Relaxed structures from a DFT study of RuCp2 adsorbed on Mo(110), with half a layer of O in threefold hollows (2×1)

They can include metastable forms and reference structures, such as a clean host or a free molecule. Learned potentials proposed many of the starting structures, and made any amorphous part.

A slab (C10H10Mo64O8Ru), relaxed in r2SCAN+rVV10 with the first 32 atoms held:
93
Lattice="10.8912 0 0 -3.6304 10.2683 0 0 0 29" pbc="T T F"
Mo 0.908 1.284 5
Mo 3.63 1.284 5
Mo 6.353 1.284 5
Mo 9.076 1.284 5
Mo 0 3.851 5
Mo 2.723 3.851 5
Mo 5.446 3.851 5
Mo 8.168 3.851 5
Mo -0.908 6.418 5
Mo 1.815 6.418 5
Mo 4.538 6.418 5
Mo 7.261 6.418 5
Mo -1.815 8.985 5
Mo 0.908 8.985 5
Mo 3.63 8.985 5
Mo 6.353 8.985 5
Mo 0 0 7.223
Mo 2.723 0 7.223
Mo 5.446 0 7.223
Mo 8.168 0 7.223
Mo -0.908 2.567 7.223
Mo 1.815 2.567 7.223
Mo 4.538 2.567 7.223
Mo 7.261 2.567 7.223
Mo -1.815 5.134 7.223
Mo 0.908 5.134 7.223
Mo 3.63 5.134 7.223
Mo 6.353 5.134 7.223
Mo -2.723 7.701 7.223
Mo 0 7.701 7.223
Mo 2.723 7.701 7.223
Mo 5.446 7.701 7.223
Mo 3.612 1.302 9.426
Mo 9.056 1.299 9.428
Mo 2.702 3.863 9.426
Mo 8.149 3.865 9.432
Mo 1.796 6.43 9.425
Mo 7.243 6.436 9.44
Mo 0.889 9 9.426
Mo 6.339 8.996 9.437
Mo 0.901 1.292 9.482
Mo 6.347 1.292 9.484
Mo -0.008 3.859 9.487
Mo 5.444 3.86 9.484
Mo -0.918 6.429 9.487
Mo 4.536 6.426 9.482
Mo -1.821 8.991 9.489
Mo 3.627 8.991 9.482
Mo 5.341 0.083 11.625
Mo 10.781 0.088 11.62
Mo 4.426 2.648 11.63
Mo 9.875 2.645 11.637
Mo 3.51 5.202 11.619
Mo 8.968 5.21 11.625
Mo 2.605 7.785 11.625
Mo 1.831 2.536 11.698
Mo 7.279 2.538 11.698
Mo 0.927 5.099 11.696
Mo 6.368 5.104 11.699
Mo 0.025 7.672 11.688
Mo 5.458 7.674 11.704
Mo 8.05 7.766 11.677
Mo -0.885 10.244 11.687
Mo 4.556 10.241 11.695
O 1.307 0.907 12.815
O 6.751 0.914 12.816
O 0.392 3.477 12.82
O 5.841 3.478 12.816
O -0.495 6.045 12.815
O 4.91 6.039 12.792
O -1.368 8.64 12.814
O 4.017 8.619 12.81
H -1.938 6.78 14.431
H 7.559 9.104 14.454
C 7.913 6.893 14.692
C 7.163 8.127 14.692
C 7.05 5.861 15.187
C 5.854 7.842 15.207
H 7.307 4.818 15.293
H 5.05 8.553 15.313
C 5.788 6.449 15.501
H 4.922 5.922 15.868
Ru 7.333 7.375 16.733
H -0.811 7.616 17.695
H -2.355 9.825 17.767
C -1.834 7.663 18.035
C -2.652 8.834 18.074
C 8.281 6.566 18.518
H 8.616 5.544 18.61
C 6.957 8.46 18.581
H 6.117 9.121 18.731
C 6.982 7.058 18.855
H 6.166 6.474 19.25

A slab (C10H10Mo64O8Ru), relaxed in r2SCAN+rVV10 with the first 32 atoms held:
93
Lattice="10.8912 0 0 -3.6304 10.2683 0 0 0 29" pbc="T T F"
Mo 0.908 1.284 5
Mo 3.63 1.284 5
Mo 6.353 1.284 5
Mo 9.076 1.284 5
Mo 0 3.851 5
Mo 2.723 3.851 5
Mo 5.446 3.851 5
Mo 8.168 3.851 5
Mo -0.908 6.418 5
Mo 1.815 6.418 5
Mo 4.538 6.418 5
Mo 7.261 6.418 5
Mo -1.815 8.985 5
Mo 0.908 8.985 5
Mo 3.63 8.985 5
Mo 6.353 8.985 5
Mo 0 0 7.223
Mo 2.723 0 7.223
Mo 5.446 0 7.223
Mo 8.168 0 7.223
Mo -0.908 2.567 7.223
Mo 1.815 2.567 7.223
Mo 4.538 2.567 7.223
Mo 7.261 2.567 7.223
Mo -1.815 5.134 7.223
Mo 0.908 5.134 7.223
Mo 3.63 5.134 7.223
Mo 6.353 5.134 7.223
Mo -2.723 7.701 7.223
Mo 0 7.701 7.223
Mo 2.723 7.701 7.223
Mo 5.446 7.701 7.223
Mo 3.612 1.299 9.426
Mo 9.062 1.295 9.437
Mo 2.705 3.87 9.426
Mo 8.149 3.866 9.428
Mo 1.794 6.43 9.426
Mo 7.242 6.432 9.432
Mo 0.888 8.997 9.425
Mo 6.336 9.003 9.44
Mo 0.902 1.289 9.489
Mo 6.349 1.29 9.482
Mo -0.006 3.859 9.482
Mo 5.44 3.859 9.483
Mo -0.916 6.426 9.486
Mo 4.536 6.427 9.484
Mo -1.826 8.997 9.487
Mo 3.628 8.993 9.482
Mo 5.328 0.084 11.624
Mo 4.433 2.65 11.625
Mo 9.873 2.655 11.62
Mo 3.519 5.215 11.63
Mo 8.967 5.212 11.637
Mo 2.603 7.77 11.619
Mo 8.061 7.777 11.625
Mo 10.773 0.065 11.677
Mo 1.838 2.544 11.687
Mo 7.278 2.541 11.694
Mo 0.923 5.104 11.698
Mo 6.371 5.106 11.699
Mo 0.019 7.667 11.696
Mo 5.46 7.672 11.699
Mo -0.882 10.239 11.688
Mo 4.55 10.241 11.703
O 1.357 0.939 12.814
O 6.739 0.918 12.809
O 0.4 3.474 12.815
O 5.844 3.482 12.816
O -0.516 6.045 12.82
O 4.934 6.046 12.816
O -1.404 8.613 12.816
O 4.002 8.606 12.792
H 10.285 1.424 14.446
H -2.854 9.362 14.43
C 9.884 0.449 14.684
C 6.997 9.48 14.689
C 8.573 0.173 15.198
C 6.129 8.454 15.186
H 7.773 0.887 15.302
H 6.381 7.41 15.296
C 4.87 9.049 15.497
H 4 8.527 15.863
Ru 6.418 9.971 16.727
H -1.725 10.183 17.693
H 0.389 2.143 17.751
C -2.748 10.245 18.031
C 0.079 1.157 18.062
C 7.352 9.16 18.518
C 9.683 0.803 18.569
H 7.674 8.135 18.617
H 8.851 1.475 18.714
C 6.059 9.67 18.851
H 5.235 9.099 19.247

A slab (C10H10Mo64O8Ru), relaxed in r2SCAN+rVV10 with the first 32 atoms held:
93
Lattice="10.8912 0 0 -3.6304 10.2683 0 0 0 29" pbc="T T F"
Mo 0.908 1.284 5
Mo 3.63 1.284 5
Mo 6.353 1.284 5
Mo 9.076 1.284 5
Mo 0 3.851 5
Mo 2.723 3.851 5
Mo 5.446 3.851 5
Mo 8.168 3.851 5
Mo -0.908 6.418 5
Mo 1.815 6.418 5
Mo 4.538 6.418 5
Mo 7.261 6.418 5
Mo -1.815 8.985 5
Mo 0.908 8.985 5
Mo 3.63 8.985 5
Mo 6.353 8.985 5
Mo 0 0 7.223
Mo 2.723 0 7.223
Mo 5.446 0 7.223
Mo 8.168 0 7.223
Mo -0.908 2.567 7.223
Mo 1.815 2.567 7.223
Mo 4.538 2.567 7.223
Mo 7.261 2.567 7.223
Mo -1.815 5.134 7.223
Mo 0.908 5.134 7.223
Mo 3.63 5.134 7.223
Mo 6.353 5.134 7.223
Mo -2.723 7.701 7.223
Mo 0 7.701 7.223
Mo 2.723 7.701 7.223
Mo 5.446 7.701 7.223
Mo 3.612 1.3 9.427
Mo 9.057 1.297 9.431
Mo 2.702 3.861 9.423
Mo 8.15 3.865 9.434
Mo 1.796 6.431 9.425
Mo 7.243 6.433 9.439
Mo 0.889 8.999 9.427
Mo 6.338 8.996 9.437
Mo 0.902 1.29 9.483
Mo 6.349 1.291 9.484
Mo -0.008 3.858 9.486
Mo 5.444 3.858 9.484
Mo -0.917 6.427 9.488
Mo 4.536 6.425 9.48
Mo -1.822 8.99 9.489
Mo 3.627 8.991 9.484
Mo 5.342 0.08 11.627
Mo 10.782 0.082 11.629
Mo 4.425 2.645 11.628
Mo 9.875 2.641 11.636
Mo 3.508 5.199 11.613
Mo 8.967 5.21 11.634
Mo 2.61 7.786 11.625
Mo 1.831 2.534 11.697
Mo 7.279 2.534 11.698
Mo 0.929 5.097 11.692
Mo 6.369 5.102 11.703
Mo 0.026 7.673 11.688
Mo 5.462 7.671 11.704
Mo 8.054 7.771 11.666
Mo -0.885 10.244 11.691
Mo 4.559 10.236 11.7
O 1.306 0.909 12.816
O 6.751 0.912 12.816
O 0.393 3.478 12.818
O 5.839 3.472 12.814
O -0.485 6.047 12.81
O 4.9 6.036 12.784
O -1.38 8.637 12.814
O 4.026 8.613 12.817
H -1.723 6.855 14.522
C 8.125 6.735 14.76
H 7.372 8.847 14.84
C 7.166 7.79 14.933
H 7.902 4.506 14.96
C 7.455 5.489 15.005
C 5.921 7.194 15.313
C 6.099 5.778 15.352
H 4.996 7.721 15.492
H 5.336 5.045 15.561
Ru 7.419 6.7 16.814
H -0.846 7.279 17.958
C -1.861 7.049 18.242
H 9.03 4.812 18.35
C 8.493 5.743 18.449
H -2.815 9.069 18.392
C 7.987 7.997 18.471
C 7.117 5.882 18.807
C 6.804 7.276 18.822
H 6.437 5.074 19.029
H 5.843 7.706 19.059

A slab (C10H10Mo64O8Ru), relaxed in r2SCAN+rVV10 with the first 32 atoms held:
93
Lattice="10.8912 0 0 -3.6304 10.2683 0 0 0 29" pbc="T T F"
Mo 0.908 1.284 5
Mo 3.63 1.284 5
Mo 6.353 1.284 5
Mo 9.076 1.284 5
Mo 0 3.851 5
Mo 2.723 3.851 5
Mo 5.446 3.851 5
Mo 8.168 3.851 5
Mo -0.908 6.418 5
Mo 1.815 6.418 5
Mo 4.538 6.418 5
Mo 7.261 6.418 5
Mo -1.815 8.985 5
Mo 0.908 8.985 5
Mo 3.63 8.985 5
Mo 6.353 8.985 5
Mo 0 0 7.223
Mo 2.723 0 7.223
Mo 5.446 0 7.223
Mo 8.168 0 7.223
Mo -0.908 2.567 7.223
Mo 1.815 2.567 7.223
Mo 4.538 2.567 7.223
Mo 7.261 2.567 7.223
Mo -1.815 5.134 7.223
Mo 0.908 5.134 7.223
Mo 3.63 5.134 7.223
Mo 6.353 5.134 7.223
Mo -2.723 7.701 7.223
Mo 0 7.701 7.223
Mo 2.723 7.701 7.223
Mo 5.446 7.701 7.223
Mo 3.61 1.296 9.426
Mo 9.057 1.297 9.431
Mo 2.704 3.863 9.425
Mo 8.151 3.869 9.44
Mo 1.797 6.433 9.426
Mo 7.247 6.429 9.437
Mo 0.89 9.004 9.426
Mo 6.334 9.001 9.428
Mo 0.9 1.291 9.486
Mo 6.351 1.292 9.484
Mo -0.01 3.862 9.487
Mo 5.443 3.859 9.482
Mo -0.914 6.423 9.489
Mo 4.534 6.424 9.482
Mo -1.821 8.993 9.482
Mo 3.625 8.993 9.483
Mo 5.334 0.081 11.63
Mo 10.783 0.077 11.637
Mo 4.418 2.636 11.619
Mo 9.876 2.642 11.625
Mo 3.513 5.217 11.625
Mo 2.618 7.784 11.625
Mo 8.058 7.789 11.62
Mo 1.834 2.532 11.696
Mo 7.275 2.537 11.699
Mo 0.933 5.104 11.688
Mo 6.365 5.107 11.703
Mo 8.958 5.199 11.677
Mo 0.023 7.677 11.687
Mo 5.463 7.674 11.694
Mo -0.892 10.237 11.698
Mo 4.556 10.24 11.698
O 1.3 0.91 12.82
O 6.749 0.911 12.816
O 0.411 3.478 12.815
O 5.818 3.473 12.793
O -0.458 6.072 12.814
O 4.924 6.052 12.809
O -1.415 8.607 12.815
O 4.029 8.616 12.816
H -1.06 4.178 14.428
H 8.522 6.549 14.443
C 8.795 4.328 14.69
C 8.091 5.588 14.685
C 7.897 3.331 15.193
C 6.774 5.354 15.203
H 8.116 2.28 15.303
H 5.997 6.094 15.309
C 6.658 3.966 15.505
H 5.773 3.473 15.877
Ru 8.237 4.842 16.729
H -1.078 7.108 17.678
H 0.075 4.673 17.758
C -1.543 6.198 18.024
C -0.933 4.908 18.066
C 8.011 6.071 18.511
C 9 3.982 18.578
H 7.292 6.869 18.604
H 9.156 2.926 18.73
C 7.795 4.701 18.853
H 6.884 4.283 19.253

A slab (C10H10Mo64O8Ru), relaxed in rev-vdW-DF2 with the first 32 atoms held:
93
Lattice="10.9054 0 0 -3.6351 10.2817 0 0 0 29.0377" pbc="T T F"
Mo 0.909 1.286 5.007
Mo 3.635 1.286 5.007
Mo 6.361 1.286 5.007
Mo 9.088 1.286 5.007
Mo 0 3.856 5.007
Mo 2.727 3.856 5.007
Mo 5.453 3.856 5.007
Mo 8.179 3.856 5.007
Mo -0.909 6.426 5.007
Mo 1.817 6.426 5.007
Mo 4.544 6.426 5.007
Mo 7.27 6.426 5.007
Mo -1.817 8.997 5.007
Mo 0.909 8.997 5.007
Mo 3.635 8.997 5.007
Mo 6.361 8.997 5.007
Mo 0 0 7.232
Mo 2.727 0 7.232
Mo 5.453 0 7.232
Mo 8.179 0 7.232
Mo -0.909 2.57 7.232
Mo 1.817 2.57 7.232
Mo 4.544 2.57 7.232
Mo 7.27 2.57 7.232
Mo -1.817 5.141 7.232
Mo 0.909 5.141 7.232
Mo 3.635 5.141 7.232
Mo 6.361 5.141 7.232
Mo -2.727 7.711 7.232
Mo 0 7.711 7.232
Mo 2.727 7.711 7.232
Mo 5.453 7.711 7.232
Mo 3.616 1.304 9.438
Mo 9.067 1.301 9.44
Mo 2.705 3.869 9.437
Mo 8.159 3.87 9.442
Mo 1.797 6.44 9.437
Mo 7.251 6.444 9.448
Mo 0.889 9.012 9.438
Mo 6.345 9.009 9.447
Mo 0.901 1.293 9.495
Mo 6.355 1.293 9.496
Mo -0.009 3.863 9.498
Mo 5.449 3.864 9.496
Mo -0.919 6.437 9.498
Mo 4.54 6.434 9.494
Mo -1.826 9.002 9.502
Mo 3.63 9.003 9.495
Mo 5.344 0.089 11.642
Mo 10.792 0.092 11.638
Mo 4.429 2.657 11.646
Mo 3.513 5.216 11.635
Mo 8.977 5.223 11.641
Mo 2.607 7.801 11.642
Mo 1.825 2.546 11.708
Mo 7.281 2.547 11.708
Mo 9.884 2.654 11.652
Mo 0.92 5.113 11.706
Mo 6.369 5.117 11.708
Mo 0.015 7.689 11.7
Mo 5.458 7.689 11.712
Mo 8.058 7.785 11.682
Mo -0.895 10.264 11.7
Mo 4.554 10.26 11.707
O 1.311 0.913 12.84
O 6.764 0.919 12.84
O 0.397 3.486 12.843
O 5.853 3.485 12.839
O -0.492 6.058 12.839
O 4.922 6.051 12.816
O 4.028 8.632 12.836
O -1.378 8.651 12.837
H -1.92 6.762 14.508
H 7.513 9.05 14.59
C 7.936 6.837 14.779
C 7.149 8.05 14.816
C 7.1 5.76 15.237
H 7.388 4.714 15.309
C 5.843 7.712 15.315
H 5.01 8.4 15.436
C 5.815 6.302 15.564
H 4.955 5.734 15.91
Ru 7.33 7.231 16.839
H -0.828 7.484 17.848
H -2.417 9.676 17.978
C -1.865 7.503 18.175
C -2.705 8.662 18.245
C 8.274 6.373 18.612
H 8.629 5.348 18.678
C 6.914 8.25 18.725
H 6.057 8.898 18.893
C 6.959 6.835 18.952
H 6.143 6.221 19.324

A slab (C10H10Mo64O8Ru), relaxed in vdW-DF2 with the first 32 atoms held:
93
Lattice="11.1831 0 0 -3.7277 10.5435 0 0 0 29.7772" pbc="T T F"
Mo 0.932 1.318 5.134
Mo 3.727 1.318 5.134
Mo 6.523 1.318 5.134
Mo 9.319 1.318 5.134
Mo 0 3.954 5.134
Mo 2.796 3.954 5.134
Mo 5.592 3.954 5.134
Mo 8.387 3.954 5.134
Mo -0.932 6.59 5.134
Mo 1.864 6.59 5.134
Mo 4.66 6.59 5.134
Mo 7.456 6.59 5.134
Mo -1.864 9.226 5.134
Mo 0.932 9.226 5.134
Mo 3.727 9.226 5.134
Mo 6.523 9.226 5.134
Mo 0 0 7.417
Mo 2.796 0 7.417
Mo 5.592 0 7.417
Mo 8.387 0 7.417
Mo -0.932 2.636 7.417
Mo 1.864 2.636 7.417
Mo 4.66 2.636 7.417
Mo 7.456 2.636 7.417
Mo -1.864 5.272 7.417
Mo 0.932 5.272 7.417
Mo 3.727 5.272 7.417
Mo 6.523 5.272 7.417
Mo -2.796 7.907 7.417
Mo 0 7.907 7.417
Mo 2.796 7.907 7.417
Mo 5.592 7.907 7.417
Mo 0.929 1.327 9.74
Mo 3.708 1.337 9.681
Mo 6.52 1.326 9.74
Mo 9.298 1.336 9.682
Mo -0.004 3.962 9.742
Mo 2.774 3.97 9.682
Mo 5.59 3.962 9.741
Mo 8.366 3.97 9.683
Mo -0.936 6.599 9.741
Mo 1.843 6.605 9.682
Mo 4.659 6.598 9.738
Mo 7.436 6.608 9.685
Mo -1.868 9.233 9.741
Mo 0.912 9.242 9.681
Mo 3.725 9.233 9.739
Mo 6.504 9.242 9.683
Mo 5.464 0.089 11.943
Mo 11.052 0.091 11.939
Mo 4.528 2.724 11.947
Mo 10.12 2.724 11.948
Mo 3.591 5.352 11.94
Mo 9.19 5.356 11.943
Mo 2.661 7.997 11.944
Mo 1.894 2.598 12.015
Mo 7.487 2.599 12.014
Mo 0.962 5.233 12.015
Mo 6.555 5.234 12.012
Mo 0.036 7.87 12.009
Mo 5.619 7.872 12.009
Mo 8.253 7.992 11.952
Mo -0.897 10.511 12.008
Mo 4.691 10.507 12.011
O 1.341 0.923 13.139
O 6.935 0.928 13.138
O 0.407 3.562 13.141
O 6.002 3.565 13.139
O -0.521 6.2 13.141
O 5.058 6.196 13.121
O -1.43 8.847 13.131
O 4.136 8.838 13.136
H -1.972 6.943 15.225
H 7.884 9.298 15.164
C 7.455 8.34 15.41
C 8.167 7.087 15.454
C 7.235 6.066 15.85
C 6.089 8.086 15.786
H 5.295 8.815 15.821
H 7.453 5.014 15.956
C 5.956 6.684 16.053
H 5.045 6.176 16.323
Ru 7.421 7.568 17.526
H -2.286 9.855 18.748
H -1.117 7.424 18.906
C -2.775 8.934 19.023
C -2.154 7.643 19.106
C 7.025 8.786 19.379
H 6.295 9.578 19.423
C 8.03 6.696 19.513
H 8.185 5.641 19.676
C 6.791 7.402 19.682
H 5.853 6.974 19.996
